Relaxed structures from a DFT study of CH2CCHC adsorbed on Al/Ir-terminated IrAl(110)

They can include metastable forms and reference structures, such as a clean host or a free molecule. Learned potentials proposed many of the starting structures, and made any amorphous part.

A slab (Al32C4H3Ir32), relaxed in rev-vdW-DF2 with the first 32 atoms held:
71
Lattice="10.4141 0 0 -3.4714 9.8185 0 0 0 22.5" pbc="T T F"
Ir 0.868 1.227 6
Al 3.471 1.227 6
Ir 6.075 1.227 6
Al 8.678 1.227 6
Al 0 3.682 6
Ir 2.603 3.682 6
Al 5.207 3.682 6
Ir 7.81 3.682 6
Ir -0.868 6.136 6
Al 1.736 6.136 6
Ir 4.339 6.136 6
Al 6.943 6.136 6
Al -1.736 8.591 6
Ir 0.868 8.591 6
Al 3.471 8.591 6
Ir 6.075 8.591 6
Al 0 0 8.126
Ir 2.603 0 8.126
Al 5.207 0 8.126
Ir 7.81 0 8.126
Ir -0.868 2.455 8.126
Al 1.736 2.455 8.126
Ir 4.339 2.455 8.126
Al 6.943 2.455 8.126
Al -1.736 4.909 8.126
Ir 0.868 4.909 8.126
Al 3.471 4.909 8.126
Ir 6.075 4.909 8.126
Ir -2.603 7.364 8.126
Al 0 7.364 8.126
Ir 2.603 7.364 8.126
Al 5.207 7.364 8.126
Ir 0.887 1.206 10.243
Ir 6.09 1.204 10.222
Ir 2.595 3.671 10.211
Ir 7.825 3.691 10.186
Ir -0.848 6.129 10.191
Ir 4.334 6.146 10.2
Al 6.937 6.115 10.223
Ir 0.856 8.611 10.225
Ir 6.059 8.588 10.202
Al 3.468 1.234 10.292
Al 8.67 1.232 10.261
Al 0.019 3.678 10.278
Al 5.211 3.693 10.264
Al 1.745 6.144 10.263
Al -1.705 8.56 10.281
Al 3.48 8.602 10.307
Ir 7.789 7.223 12.239
Ir 4.334 2.492 12.256
Ir 9.431 2.479 12.295
Ir 0.883 4.932 12.282
Ir 6.071 4.957 12.274
Ir 2.615 7.367 12.287
Al -3.311 9.604 12.274
Ir 7.893 0.15 12.43
Ir -0.739 9.787 12.397
Al 5.299 0.013 12.506
Al 6.86 2.55 12.494
Al 3.484 4.917 12.527
Al -0.01 7.346 12.507
Al 5.182 7.4 12.547
Al -1.724 4.878 12.583
Al 1.671 2.544 12.77
C 9.467 0.945 13.611
C 1.525 1.03 14.104
C 0.163 0.46 14.3
C 2.648 0.329 14.619
H 3.553 0.886 14.867
H 7.006 9.404 14.965
H -0.981 9.243 15.219

A slab (Al32C4H3Ir32), relaxed in rev-vdW-DF2 with the first 32 atoms held:
71
Lattice="10.4141 0 0 -3.4714 9.8185 0 0 0 22.5" pbc="T T F"
Ir 0.868 1.227 6
Al 3.471 1.227 6
Ir 6.075 1.227 6
Al 8.678 1.227 6
Al 0 3.682 6
Ir 2.603 3.682 6
Al 5.207 3.682 6
Ir 7.81 3.682 6
Ir -0.868 6.136 6
Al 1.736 6.136 6
Ir 4.339 6.136 6
Al 6.943 6.136 6
Al -1.736 8.591 6
Ir 0.868 8.591 6
Al 3.471 8.591 6
Ir 6.075 8.591 6
Al 0 0 8.126
Ir 2.603 0 8.126
Al 5.207 0 8.126
Ir 7.81 0 8.126
Ir -0.868 2.455 8.126
Al 1.736 2.455 8.126
Ir 4.339 2.455 8.126
Al 6.943 2.455 8.126
Al -1.736 4.909 8.126
Ir 0.868 4.909 8.126
Al 3.471 4.909 8.126
Ir 6.075 4.909 8.126
Ir -2.603 7.364 8.126
Al 0 7.364 8.126
Ir 2.603 7.364 8.126
Al 5.207 7.364 8.126
Ir 0.855 1.246 10.203
Ir 6.039 1.248 10.205
Ir 2.621 3.666 10.211
Ir 7.812 3.678 10.242
Ir -0.891 6.122 10.215
Ir 4.361 6.143 10.194
Ir 0.858 8.597 10.196
Al 3.463 8.588 10.237
Ir 6.078 8.596 10.199
Al 3.456 1.223 10.297
Al 8.693 1.214 10.283
Al 0 3.676 10.285
Al 5.204 3.707 10.298
Al 1.735 6.146 10.266
Al 6.937 6.14 10.314
Al -1.737 8.598 10.251
Ir 0.87 4.933 12.256
Ir -2.6 7.443 12.288
Ir 2.593 7.42 12.271
Ir -0.885 9.789 12.282
Ir 4.297 9.755 12.251
Al 6.956 2.329 12.353
Ir -0.771 2.416 12.379
Ir 4.354 2.527 12.408
Ir 5.918 4.946 12.396
Al 3.393 4.998 12.446
Al 5.162 0.015 12.523
Al 10.391 0.018 12.528
Al 1.783 2.442 12.495
Al 0.016 7.374 12.539
Al -1.771 5.073 12.553
Al 5.198 7.371 12.565
C 8.488 3.366 13.638
C 6.078 3.72 14.069
C 7.325 3.076 14.393
C 4.833 3.105 14.517
H 4.053 3.795 14.856
H 7.335 2.27 15.143
H 4.924 2.239 15.187

A slab (Al32C4H3Ir32), relaxed in rev-vdW-DF2 with the first 32 atoms held:
71
Lattice="10.4141 0 0 -3.4714 9.8185 0 0 0 22.5" pbc="T T F"
Ir 0.868 1.227 6
Al 3.471 1.227 6
Ir 6.075 1.227 6
Al 8.678 1.227 6
Al 0 3.682 6
Ir 2.603 3.682 6
Al 5.207 3.682 6
Ir 7.81 3.682 6
Ir -0.868 6.136 6
Al 1.736 6.136 6
Ir 4.339 6.136 6
Al 6.943 6.136 6
Al -1.736 8.591 6
Ir 0.868 8.591 6
Al 3.471 8.591 6
Ir 6.075 8.591 6
Al 0 0 8.126
Ir 2.603 0 8.126
Al 5.207 0 8.126
Ir 7.81 0 8.126
Ir -0.868 2.455 8.126
Al 1.736 2.455 8.126
Ir 4.339 2.455 8.126
Al 6.943 2.455 8.126
Al -1.736 4.909 8.126
Ir 0.868 4.909 8.126
Al 3.471 4.909 8.126
Ir 6.075 4.909 8.126
Ir -2.603 7.364 8.126
Al 0 7.364 8.126
Ir 2.603 7.364 8.126
Al 5.207 7.364 8.126
Ir 0.884 1.196 10.235
Ir 6.053 1.234 10.196
Al 8.667 1.235 10.243
Al 0.014 3.682 10.24
Ir 2.625 3.662 10.2
Ir 7.78 3.691 10.188
Ir -0.868 6.134 10.195
Ir 4.384 6.123 10.225
Ir 0.864 8.607 10.213
Al 3.466 1.213 10.283
Al 5.207 3.668 10.305
Al 1.753 6.128 10.256
Al 6.939 6.119 10.287
Al -1.715 8.602 10.272
Al 3.478 8.589 10.253
Ir 6.103 8.569 10.263
Ir -0.859 2.498 12.229
Ir 7.729 0.062 12.251
Ir 4.312 2.398 12.304
Ir 0.947 4.859 12.265
Ir -2.39 7.211 12.306
Ir 2.653 7.335 12.254
Ir 6.189 4.884 12.398
Ir -0.831 9.656 12.43
Al 10.226 0.157 12.494
Al 1.734 2.394 12.507
Al 6.952 2.484 12.522
Al -1.614 4.84 12.499
Al 3.546 4.905 12.478
Al 0.151 7.262 12.529
Al 5.147 7.525 12.632
Al 1.714 9.765 12.561
C -2.409 8.964 13.59
C 6.497 7.072 14.054
C -2.722 7.819 14.4
C 6.254 5.676 14.46
H 5.278 5.518 14.935
H 7.048 5.194 15.054
H -2.05 7.446 15.187

A slab (Al32C4H3Ir32), relaxed in rev-vdW-DF2 with the first 32 atoms held:
71
Lattice="10.4141 0 0 -3.4714 9.8185 0 0 0 22.5" pbc="T T F"
Ir 0.868 1.227 6
Al 3.471 1.227 6
Ir 6.075 1.227 6
Al 8.678 1.227 6
Al 0 3.682 6
Ir 2.603 3.682 6
Al 5.207 3.682 6
Ir 7.81 3.682 6
Ir -0.868 6.136 6
Al 1.736 6.136 6
Ir 4.339 6.136 6
Al 6.943 6.136 6
Al -1.736 8.591 6
Ir 0.868 8.591 6
Al 3.471 8.591 6
Ir 6.075 8.591 6
Al 0 0 8.126
Ir 2.603 0 8.126
Al 5.207 0 8.126
Ir 7.81 0 8.126
Ir -0.868 2.455 8.126
Al 1.736 2.455 8.126
Ir 4.339 2.455 8.126
Al 6.943 2.455 8.126
Al -1.736 4.909 8.126
Ir 0.868 4.909 8.126
Al 3.471 4.909 8.126
Ir 6.075 4.909 8.126
Ir -2.603 7.364 8.126
Al 0 7.364 8.126
Ir 2.603 7.364 8.126
Al 5.207 7.364 8.126
Ir 0.894 1.205 10.235
Ir 6.076 1.22 10.2
Ir 7.833 3.643 10.208
Ir 2.579 3.72 10.201
Al 5.222 3.698 10.241
Ir -0.843 6.122 10.22
Ir 4.327 6.143 10.199
Ir 0.808 8.621 10.247
Ir 6.064 8.594 10.196
Al 3.497 1.246 10.271
Al 8.672 1.213 10.292
Al -0.009 3.679 10.288
Al 6.937 6.128 10.266
Al 1.734 6.166 10.313
Al -1.755 8.564 10.265
Al 3.453 8.587 10.261
Ir 4.409 2.519 12.251
Al 1.875 2.557 12.34
Ir 6.049 4.91 12.276
Ir 2.615 7.407 12.301
Ir 7.786 7.36 12.273
Ir 4.295 9.788 12.29
Ir 2.577 0.036 12.433
Ir -0.856 2.523 12.388
Ir 0.798 4.873 12.425
Al 6.825 9.787 12.435
Al 5.207 0.023 12.496
Al 8.588 4.938 12.451
Al 3.463 4.967 12.527
Al 0.004 7.354 12.502
Al 6.982 2.466 12.552
Al 5.198 7.343 12.57
C 1.907 0.925 13.915
C 0.315 2.866 14.054
C 0.341 4.25 14.528
C 1.365 1.992 14.587
H -0.62 4.683 14.825
H 1.137 4.514 15.239
H 1.853 2.3 15.524

A slab (Al32C4H3Ir32), relaxed in rev-vdW-DF2 with the first 32 atoms held:
71
Lattice="10.4141 0 0 -3.4714 9.8185 0 0 0 22.5" pbc="T T F"
Ir 0.868 1.227 6
Al 3.471 1.227 6
Ir 6.075 1.227 6
Al 8.678 1.227 6
Al 0 3.682 6
Ir 2.603 3.682 6
Al 5.207 3.682 6
Ir 7.81 3.682 6
Ir -0.868 6.136 6
Al 1.736 6.136 6
Ir 4.339 6.136 6
Al 6.943 6.136 6
Al -1.736 8.591 6
Ir 0.868 8.591 6
Al 3.471 8.591 6
Ir 6.075 8.591 6
Al 0 0 8.126
Ir 2.603 0 8.126
Al 5.207 0 8.126
Ir 7.81 0 8.126
Ir -0.868 2.455 8.126
Al 1.736 2.455 8.126
Ir 4.339 2.455 8.126
Al 6.943 2.455 8.126
Al -1.736 4.909 8.126
Ir 0.868 4.909 8.126
Al 3.471 4.909 8.126
Ir 6.075 4.909 8.126
Ir -2.603 7.364 8.126
Al 0 7.364 8.126
Ir 2.603 7.364 8.126
Al 5.207 7.364 8.126
Ir 0.88 1.219 10.242
Ir 6.083 1.209 10.191
Ir 7.83 3.644 10.203
Ir 2.594 3.716 10.194
Al 5.233 3.701 10.223
Ir -0.834 6.127 10.235
Ir 4.33 6.137 10.204
Ir 6.074 8.585 10.202
Al 3.499 1.228 10.275
Al 8.664 1.194 10.262
Al -0.007 3.697 10.264
Al 1.734 6.145 10.313
Al 6.944 6.129 10.266
Al -1.748 8.586 10.296
Ir 0.814 8.611 10.262
Al 3.457 8.573 10.269
Ir 4.476 2.523 12.235
Ir -0.842 2.49 12.342
Al 2 2.479 12.289
Ir 6.065 4.901 12.271
Ir 2.591 7.362 12.307
Ir 7.789 7.357 12.289
Ir 4.317 9.782 12.286
Al 5.229 0.01 12.465
Ir 2.583 0.053 12.476
Ir 0.789 4.75 12.466
Al 8.587 4.947 12.471
Al 0 7.309 12.51
Al 6.869 9.784 12.462
Al 7.005 2.456 12.554
Al 3.476 4.945 12.557
Al 5.196 7.332 12.554
C 0.483 3.058 13.674
C 1.932 1.073 14.17
C 2.906 0.146 14.643
C 1.305 2.243 14.555
H 3.877 0.52 14.987
H -0.921 9.082 15.184
H 1.559 2.647 15.545
